Relaxed surfaces of ThMnSi2 (Cmcm)

Miller indices refer to the conventional cell with roughly a = 4.1 Å, b = 17.4 Å, c = 4.0 Å. A slab's termination, or an adsorbate's site, needn't be the most stable one. Unless it was free, the lattice is the bulk crystal's, which may come from another functional.

A (010) slab (8 Mn, 16 Si and 8 Th atoms), relaxed in r2SCAN:
32
Lattice="4.0609 0 0 0 8.3115 0 0 0 31.8803" pbc="T T F"
Si 3.046 0.065 7.84
Si 3.046 4.221 7.84
Th 1.015 2.104 8.819
Th 1.015 6.259 8.819
Si 3.046 0.024 10.177
Si 3.046 4.18 10.177
Mn 3.046 2.11 11.531
Mn 3.046 6.266 11.531
Mn 1.015 0.101 11.589
Mn 1.015 4.257 11.589
Si 1.015 2.169 12.895
Si 1.015 6.324 12.895
Th 3.046 0.097 14.195
Th 3.046 4.253 14.195
Si 1.015 2.163 15.328
Si 1.015 6.318 15.328
Si 3.046 2.167 16.552
Si 3.046 6.323 16.552
Th 1.015 0.077 17.685
Th 1.015 4.233 17.685
Si 3.046 2.161 18.985
Si 3.046 6.317 18.985
Mn 3.046 0.073 20.291
Mn 1.015 2.22 20.349
Mn 3.046 4.229 20.291
Mn 1.015 6.376 20.349
Si 1.015 0.15 21.703
Si 1.015 4.306 21.703
Th 3.046 2.226 23.061
Th 3.046 6.382 23.061
Si 1.015 0.109 24.04
Si 1.015 4.264 24.04

A (061) slab (20 Mn, 40 Si and 20 Th atoms), relaxed in r2SCAN:
80
Lattice="8.3115 0 0 2.1214 14.996 0 0 0 26.2229" pbc="T T F"
Si 4.191 4.153 7.815
Si 8.347 4.153 7.815
Mn 4.199 6.625 7.935
Mn 8.355 6.625 7.935
Th 2.1 1.949 8.15
Th 6.256 1.949 8.15
Si 2.171 14.711 8.213
Si 6.326 14.711 8.213
Si 2.154 12.311 8.394
Si 6.31 12.311 8.394
Si 2.134 7.677 8.781
Si 6.29 7.677 8.781
Th 4.237 10.061 8.824
Th 8.393 10.061 8.824
Mn 2.122 5.071 8.895
Mn 6.277 5.071 8.895
Si 4.181 1.032 10.249
Si 8.337 1.032 10.249
Mn 4.261 3.502 10.217
Mn 8.417 3.502 10.217
Th 4.226 13.7 10.36
Th 8.382 13.7 10.36
Si 2.16 11.425 10.599
Si 6.315 11.425 10.599
Si 2.155 9.047 10.784
Si 6.311 9.047 10.784
Th 4.249 6.705 11.141
Th 8.405 6.705 11.141
Mn 2.105 1.85 11.343
Mn 6.261 1.85 11.343
Si 2.176 4.309 11.269
Si 6.332 4.309 11.269
Mn 0.119 0.245 12.554
Mn 4.275 0.245 12.554
Si 2.144 12.804 12.594
Si 6.3 12.804 12.594
Th 4.228 10.404 12.72
Th 8.384 10.404 12.72
Si 2.166 8.088 12.969
Si 6.322 8.088 12.969
Si 2.164 5.709 13.254
Si 6.32 5.709 13.254
Th 4.258 3.393 13.503
Th 8.414 3.393 13.503
Si 2.185 0.992 13.629
Si 6.341 0.992 13.629
Mn 4.211 13.552 13.669
Mn 8.367 13.552 13.669
Mn 2.225 11.947 14.88
Mn 6.381 11.947 14.88
Si 2.154 9.488 14.954
Si 6.31 9.488 14.954
Th 4.237 7.092 15.081
Th 8.393 7.092 15.081
Si 2.175 4.75 15.439
Si 6.331 4.75 15.439
Si 2.17 2.372 15.624
Si 6.326 2.372 15.624
Th 0.103 0.097 15.863
Th 4.259 0.097 15.863
Mn 4.224 10.295 16.006
Mn 8.38 10.295 16.006
Si 4.305 12.765 15.974
Si 8.461 12.765 15.974
Mn 2.208 8.726 17.327
Mn 6.364 8.726 17.327
Th 4.248 3.736 17.399
Th 8.404 3.736 17.399
Si 2.196 6.12 17.442
Si 6.351 6.12 17.442
Si 2.176 1.486 17.829
Si 6.332 1.486 17.829
Si 4.281 14.082 18.009
Si 8.437 14.082 18.009
Th 2.23 11.848 18.072
Th 6.385 11.848 18.072
Mn 4.286 7.172 18.288
Mn 8.442 7.172 18.288
Si 4.295 9.644 18.408
Si 8.451 9.644 18.408

A (150) slab (8 Mn, 16 Si and 8 Th atoms), relaxed in r2SCAN:
32
Lattice="4.0609 0 0 0 13.6128 0 0 0 24.9551" pbc="T T F"
Mn 1.015 4.94 7.869
Si 3.046 10.711 7.949
Si 1.015 2.465 8.087
Th 3.046 0.259 8.552
Th 1.015 8.454 8.601
Si 3.046 6.049 8.712
Si 1.015 11.592 8.811
Mn 3.046 3.538 9.11
Mn 1.015 1.879 10.502
Si 3.046 7.544 10.673
Si 1.015 13.028 10.775
Th 1.015 5.252 11.13
Th 3.046 10.674 11.15
Si 3.046 2.823 11.491
Si 1.015 8.369 11.592
Mn 3.046 0.369 11.792
Mn 1.015 12.372 13.163
Si 3.046 4.371 13.363
Si 1.015 9.918 13.464
Th 1.015 2.067 13.805
Th 3.046 7.488 13.825
Si 3.046 13.325 14.18
Si 1.015 5.196 14.283
Mn 3.046 10.862 14.453
Mn 1.015 9.202 15.845
Si 3.046 1.148 16.144
Si 1.015 6.691 16.243
Th 3.046 4.286 16.354
Th 1.015 12.481 16.403
Si 3.046 10.275 16.869
Si 1.015 2.029 17.007
Mn 3.046 7.8 17.086

A (170) slab (12 Mn, 24 Si and 12 Th atoms, net moment 1.6 μB), relaxed in r2SCAN:
48
Lattice="4.0609 0 0 0 16.9339 0 0 0 27.6424" pbc="T T F"
Si 3.046 13.791 7.726
Si 3.046 1.382 7.909
Th 1.015 16.089 7.93
Mn 3.046 11.391 8.013
Si 1.015 5.739 8.938
Mn 1.015 12.962 8.949
Si 1.015 10.406 9.025
Th 3.046 8.06 9.25
Th 1.015 2.631 9.798
Si 3.046 5.007 9.945
Si 3.046 0.213 9.964
Mn 3.046 14.665 10.057
Si 1.015 9.221 11.162
Si 1.015 14.019 11.223
Mn 1.015 16.497 11.206
Th 3.046 11.562 11.282
Si 3.046 3.794 12.07
Th 1.015 6.199 12.115
Mn 3.046 1.336 12.153
Si 3.046 8.565 12.199
Mn 1.015 3.146 13.295
Si 1.015 12.779 13.31
Si 1.015 0.677 13.363
Th 3.046 15.166 13.41
Th 1.015 9.746 14.232
Mn 3.046 4.832 14.347
Si 3.046 7.301 14.279
Si 3.046 12.133 14.332
Si 1.015 16.347 15.443
Th 3.046 1.779 15.528
Mn 1.015 6.642 15.489
Si 1.015 4.184 15.573
Mn 3.046 8.414 16.436
Si 3.046 10.893 16.419
Th 1.015 13.35 16.36
Si 3.046 15.691 16.481
Mn 1.015 10.247 17.585
Si 1.015 2.971 17.697
Si 1.015 7.765 17.678
Th 3.046 5.347 17.844
Th 1.015 16.852 18.392
Si 3.046 14.506 18.618
Si 3.046 2.239 18.705
Mn 3.046 11.95 18.693
Mn 1.015 13.521 19.63
Si 1.015 6.596 19.733
Th 3.046 8.822 19.712
Si 1.015 11.121 19.916
